Relaxed surfaces of RhIrGa2 (P4/mmm)

Miller indices refer to the conventional cell with roughly a = 4.3 Å, c = 3.0 Å. A slab's termination, or an adsorbate's site, needn't be the most stable one. Unless it was free, the lattice is the bulk crystal's, which may come from another functional.

A (100) slab with H added as an adsorbate (16 Ga, 1 H, 8 Ir and 8 Rh atoms), relaxed in RPBE with the first 16 atoms held:
33
Lattice="6.0829 4.3546 0 -6.0829 4.3546 0 0 0 20.8719" pbc="T T F"
Ga -1.521 2.177 5.761
Ga 1.521 2.177 5.761
Ga -1.521 6.532 5.761
Ga 1.521 6.532 5.761
Rh 0 0 6.034
Rh -3.041 4.355 6.034
Rh 0 4.355 6.034
Rh 3.041 4.355 6.034
Ir -3.041 2.177 8.097
Ir 0 2.177 8.097
Ir 3.041 2.177 8.097
Ga -4.562 4.355 8.097
Ga -1.521 4.355 8.097
Ga 1.521 4.355 8.097
Ga 4.562 4.355 8.097
Ir 0 6.532 8.097
Rh 0 0.056 10.194
Rh 0 4.297 10.194
Rh -3.041 4.354 10.19
Rh 3.042 4.354 10.19
Ga -1.505 6.531 10.233
Ga 1.504 6.531 10.233
Ga -1.54 2.177 10.258
Ga 1.54 2.177 10.258
Ir -3.005 6.531 12.286
Ir 0 6.531 12.274
Ir 3.005 6.531 12.286
Ir 0 2.177 12.409
Ga -4.572 4.354 12.612
Ga -1.509 4.353 12.613
Ga 1.51 4.353 12.613
Ga 4.574 4.354 12.612
H -0.001 2.171 14.014

A (100) slab with H added as an adsorbate (16 Ga, 1 H, 8 Ir and 8 Rh atoms), relaxed in RPBE with the first 16 atoms held:
33
Lattice="6.0829 4.3546 0 -6.0829 4.3546 0 0 0 20.8719" pbc="T T F"
Ga -4.562 4.355 5.717
Ga -1.521 4.355 5.717
Ga 1.521 4.355 5.717
Ga 4.562 4.355 5.717
Ir -3.041 2.177 6.038
Ir 0 2.177 6.038
Ir 3.041 2.177 6.038
Ir 0 6.532 6.038
Rh 0 0 8.097
Ga -1.521 2.177 8.097
Ga 1.521 2.177 8.097
Rh -3.041 4.355 8.097
Rh 0 4.355 8.097
Rh 3.041 4.355 8.097
Ga -1.521 6.532 8.097
Ga 1.521 6.532 8.097
Ir 0 2.14 10.19
Ir -3.042 2.177 10.199
Ir 3.041 2.177 10.199
Ga -1.513 4.354 10.245
Ga 1.513 4.354 10.245
Ir 0 6.568 10.19
Ga -4.549 4.354 10.262
Ga 4.549 4.354 10.262
Rh -3.019 4.355 12.305
Rh 0 4.355 12.274
Rh 3.019 4.355 12.305
Rh 0 0 12.401
Ga -1.501 2.175 12.593
Ga 1.501 2.175 12.593
Ga -1.501 6.534 12.594
Ga 1.501 6.534 12.594
H 0 0.001 13.997

A (100) slab with S added as an adsorbate (16 Ga, 8 Ir, 8 Rh and 1 S atoms), relaxed in RPBE with the first 16 atoms held:
33
Lattice="6.0829 4.3546 0 -6.0829 4.3546 0 0 0 20.8719" pbc="T T F"
Ga -1.521 2.177 5.761
Ga 1.521 2.177 5.761
Ga -1.521 6.532 5.761
Ga 1.521 6.532 5.761
Rh 0 0 6.034
Rh -3.041 4.355 6.034
Rh 0 4.355 6.034
Rh 3.041 4.355 6.034
Ir -3.041 2.177 8.097
Ir 0 2.177 8.097
Ir 3.041 2.177 8.097
Ga -4.562 4.355 8.097
Ga -1.521 4.355 8.097
Ga 1.521 4.355 8.097
Ga 4.562 4.355 8.097
Ir 0 6.532 8.097
Rh -0.002 0.023 10.198
Ga -1.497 2.192 10.206
Rh -3.039 4.378 10.198
Rh -0.01 4.357 10.197
Rh 3.051 4.357 10.197
Ga -1.545 6.547 10.206
Ga 1.521 2.151 10.294
Ga 1.521 6.58 10.271
Ir -2.933 2.147 12.285
Ir -0.108 6.502 12.285
Ir 0.012 2.345 12.382
Ir 3.03 2.345 12.382
Ga 1.521 4.496 12.477
Ga -1.634 4.399 12.602
Ga 4.675 4.399 12.602
Ga -4.562 3.708 13.347
S 1.521 1.575 14.021

A (100) slab with S added as an adsorbate (16 Ga, 8 Ir, 8 Rh and 1 S atoms), relaxed in RPBE with the first 16 atoms held:
33
Lattice="6.0829 4.3546 0 -6.0829 4.3546 0 0 0 20.8719" pbc="T T F"
Ga -4.562 4.355 5.717
Ga -1.521 4.355 5.717
Ga 1.521 4.355 5.717
Ga 4.562 4.355 5.717
Ir -3.041 2.177 6.038
Ir 0 2.177 6.038
Ir 3.041 2.177 6.038
Ir 0 6.532 6.038
Rh 0 0 8.097
Ga -1.521 2.177 8.097
Ga 1.521 2.177 8.097
Rh -3.041 4.355 8.097
Rh 0 4.355 8.097
Rh 3.041 4.355 8.097
Ga -1.521 6.532 8.097
Ga 1.521 6.532 8.097
Ir 0.03 2.145 10.24
Ir -3.018 2.176 10.178
Ga -1.548 4.339 10.227
Ga 4.589 4.339 10.227
Ga 1.521 4.351 10.235
Ir -3.072 6.5 10.24
Ir -0.024 6.528 10.177
Ga -4.562 4.339 10.279
Rh -0.081 4.363 12.261
Rh 3.123 4.365 12.26
Rh -3.09 4.145 12.382
Rh 0.048 8.495 12.378
Ga 1.521 6.361 12.489
Ga -1.445 2.116 12.582
Ga -1.598 6.467 12.581
Ga 1.524 2.494 12.784
S -4.568 4.968 14.072

A (100) slab (16 Ga, 8 Ir and 8 Rh atoms), relaxed in RPBE with the first 16 atoms held:
32
Lattice="6.0829 4.3546 0 -6.0829 4.3546 0 0 0 20.8719" pbc="T T F"
Ga -1.521 2.177 5.761
Ga 1.521 2.177 5.761
Ga -1.521 6.532 5.761
Ga 1.521 6.532 5.761
Rh 0 0 6.034
Rh -3.041 4.355 6.034
Rh 0 4.355 6.034
Rh 3.041 4.355 6.034
Ir -3.041 2.177 8.097
Ir 0 2.177 8.097
Ir 3.041 2.177 8.097
Ga -4.562 4.355 8.097
Ga -1.521 4.355 8.097
Ga 1.521 4.355 8.097
Ga 4.562 4.355 8.097
Ir 0 6.532 8.097
Ga -1.52 2.177 10.248
Ga 1.521 2.175 10.248
Rh -3.041 4.354 10.186
Rh 0.001 4.354 10.186
Rh 3.041 4.354 10.186
Rh 6.082 4.354 10.186
Ga -1.521 6.532 10.248
Ga 1.521 6.533 10.248
Ir 0.001 2.176 12.292
Ir 3.04 2.176 12.292
Ir 0 6.531 12.292
Ir 3.042 6.531 12.292
Ga -4.562 4.352 12.646
Ga -1.522 4.353 12.632
Ga 1.521 4.354 12.631
Ga 4.563 4.353 12.632

A (111) slab (8 Ga, 4 Ir and 4 Rh atoms), relaxed in RPBE:
16
Lattice="5.3116 0 0 1.7416 5.018 0 0 0 20.8315" pbc="T T F"
Ga 2.689 0.02 7.001
Ga 0.9 2.534 7.001
Rh 0.042 0.03 7.278
Ir 3.549 2.525 7.295
Ga 4.453 1.277 9.321
Ga 2.666 3.788 9.321
Ir 1.79 1.273 9.4
Rh 5.328 3.791 9.393
Ir 0.039 0.027 11.431
Rh 3.553 2.528 11.438
Ga 2.688 0.024 11.51
Ga 0.904 2.531 11.51
Ir 5.333 3.794 13.537
Rh 1.786 1.271 13.554
Ga 4.451 1.281 13.831
Ga 2.67 3.785 13.831

A (111) slab with H added as an adsorbate (16 Ga, 1 H, 8 Ir and 8 Rh atoms), relaxed in RPBE with the first 16 atoms held:
33
Lattice="-3.5701 5.018 0 -7.0532 -5.018 0 0 0 20.8315" pbc="T T F"
Ga -6.153 -2.484 5.751
Ga -7.934 0.02 5.751
Ga -2.622 0.02 5.751
Ga -4.411 2.534 5.751
Rh -7.011 -4.988 6.028
Ir -8.816 -2.493 6.045
Ir -3.505 -2.493 6.045
Rh -5.269 0.03 6.028
Ga -7.912 -3.741 8.071
Ga -9.699 -1.23 8.071
Rh -7.036 -1.227 8.143
Ga -4.387 -1.23 8.071
Rh -1.725 -1.227 8.143
Ga -6.171 1.277 8.071
Ir -5.263 -3.745 8.15
Ir -3.522 1.273 8.15
Ir -7.015 -4.99 10.185
Rh -8.778 -2.465 10.193
Rh -3.502 -2.491 10.197
Ir -5.312 0 10.179
Ga -6.141 -2.494 10.28
Ga -7.94 0.034 10.28
Ga -2.632 0.028 10.254
Ga -4.408 2.524 10.254
Rh -5.277 -3.755 12.324
Ir -1.724 -1.225 12.283
Rh -3.519 1.277 12.28
Ir -7.019 -1.214 12.404
Ga -7.937 -3.727 12.57
Ga -9.695 -1.257 12.569
Ga -4.376 -1.214 12.581
Ga -6.152 1.284 12.581
H -7.124 -1.287 14.009

A (111) slab with H added as an adsorbate (16 Ga, 1 H, 8 Ir and 8 Rh atoms), relaxed in RPBE with the first 16 atoms held:
33
Lattice="-3.5701 5.018 0 -7.0532 -5.018 0 0 0 20.8315" pbc="T T F"
Ga -6.153 -2.484 5.751
Ga -7.934 0.02 5.751
Ga -2.622 0.02 5.751
Ga -4.411 2.534 5.751
Rh -7.011 -4.988 6.028
Ir -8.816 -2.493 6.045
Ir -3.505 -2.493 6.045
Rh -5.269 0.03 6.028
Ga -7.912 -3.741 8.071
Ga -9.699 -1.23 8.071
Rh -7.036 -1.227 8.143
Ga -4.387 -1.23 8.071
Rh -1.725 -1.227 8.143
Ga -6.171 1.277 8.071
Ir -5.263 -3.745 8.15
Ir -3.522 1.273 8.15
Ir -6.977 -4.964 10.18
Rh -8.811 -2.489 10.203
Rh -3.52 -2.504 10.188
Ir -5.271 0.029 10.188
Ga -6.152 -2.476 10.271
Ga -7.926 0.018 10.271
Ga -2.613 0.024 10.259
Ga -4.404 2.542 10.259
Ir -7.024 -1.218 12.295
Ir -1.726 -1.228 12.276
Rh -3.525 1.271 12.312
Rh -5.282 -3.758 12.4
Ga -7.913 -3.755 12.591
Ga -4.362 -1.252 12.583
Ga -9.712 -1.227 12.591
Ga -6.184 1.307 12.583
H -5.039 -3.585 13.971

A (111) slab with S added as an adsorbate (16 Ga, 8 Ir, 8 Rh and 1 S atoms), relaxed in RPBE with the first 16 atoms held:
33
Lattice="-3.5701 5.018 0 -7.0532 -5.018 0 0 0 20.8315" pbc="T T F"
Ga -6.153 -2.484 5.751
Ga -7.934 0.02 5.751
Ga -2.622 0.02 5.751
Ga -4.411 2.534 5.751
Rh -7.011 -4.988 6.028
Ir -8.816 -2.493 6.045
Ir -3.505 -2.493 6.045
Rh -5.269 0.03 6.028
Ga -7.912 -3.741 8.071
Ga -9.699 -1.23 8.071
Rh -7.036 -1.227 8.143
Ga -4.387 -1.23 8.071
Rh -1.725 -1.227 8.143
Ga -6.171 1.277 8.071
Ir -5.263 -3.745 8.15
Ir -3.522 1.273 8.15
Ir -7.009 -4.974 10.174
Rh -8.809 -2.47 10.19
Ir -5.307 0.021 10.194
Rh -7.083 2.518 10.198
Ga -4.404 2.532 10.206
Ga -6.126 -2.461 10.296
Ga -7.955 0.022 10.287
Ga -2.656 -0.011 10.278
Rh -3.551 1.305 12.286
Ir -5.206 3.731 12.276
Rh -5.403 -3.768 12.382
Ir -7.168 -1.348 12.372
Ga -6.208 1.225 12.477
Ga -0.973 1.193 12.453
Ga -9.71 -1.242 12.72
Ga -3.869 -0.966 13.29
S -5.695 -2.085 14.075

A (111) slab with S added as an adsorbate (16 Ga, 8 Ir, 8 Rh and 1 S atoms), relaxed in RPBE with the first 16 atoms held:
33
Lattice="-3.5701 5.018 0 -7.0532 -5.018 0 0 0 20.8315" pbc="T T F"
Ga -6.153 -2.484 5.751
Ga -7.934 0.02 5.751
Ga -2.622 0.02 5.751
Ga -4.411 2.534 5.751
Rh -7.011 -4.988 6.028
Ir -8.816 -2.493 6.045
Ir -3.505 -2.493 6.045
Rh -5.269 0.03 6.028
Ga -7.912 -3.741 8.071
Ga -9.699 -1.23 8.071
Rh -7.036 -1.227 8.143
Ga -4.387 -1.23 8.071
Rh -1.725 -1.227 8.143
Ga -6.171 1.277 8.071
Ir -5.263 -3.745 8.15
Ir -3.522 1.273 8.15
Ir -7.032 -5.003 10.18
Rh -8.827 -2.501 10.19
Ga -6.146 -2.499 10.232
Ga -7.946 0.031 10.232
Ir -5.284 0.02 10.193
Rh -3.463 -2.464 10.295
Ga -2.617 0.024 10.262
Ga -4.405 2.538 10.262
Rh -5.327 -3.79 12.287
Ir -7.085 -1.262 12.251
Ir -1.594 -1.134 12.335
Rh -3.585 1.229 12.272
Ga -7.931 -3.714 12.575
Ga -9.679 -1.257 12.575
Ga -4.515 -1.244 12.575
Ga -6.226 1.16 12.575
S -2.872 -2.043 14.132

A (111) slab (16 Ga, 8 Ir and 8 Rh atoms), relaxed in RPBE with the first 16 atoms held:
32
Lattice="-3.5701 5.018 0 -7.0532 -5.018 0 0 0 20.8315" pbc="T T F"
Ga -6.153 -2.484 5.751
Ga -7.934 0.02 5.751
Ga -2.622 0.02 5.751
Ga -4.411 2.534 5.751
Rh -7.011 -4.988 6.028
Ir -8.816 -2.493 6.045
Ir -3.505 -2.493 6.045
Rh -5.269 0.03 6.028
Ga -7.912 -3.741 8.071
Ga -9.699 -1.23 8.071
Rh -7.036 -1.227 8.143
Ga -4.387 -1.23 8.071
Rh -1.725 -1.227 8.143
Ga -6.171 1.277 8.071
Ir -5.263 -3.745 8.15
Ir -3.522 1.273 8.15
Rh -8.806 -2.488 10.187
Ir -10.577 0.03 10.18
Ir -5.264 0.03 10.184
Rh -7.064 2.531 10.189
Ga -6.142 -2.485 10.262
Ga -7.928 0.027 10.265
Ga -2.615 0.026 10.264
Ga -4.401 2.534 10.263
Ir -7.013 -1.219 12.286
Rh -8.824 1.279 12.304
Rh -3.516 1.274 12.304
Ir -5.277 3.799 12.288
Ga -7.903 -3.73 12.594
Ga -9.678 -1.228 12.593
Ga -4.367 -1.225 12.601
Ga -6.163 1.288 12.589
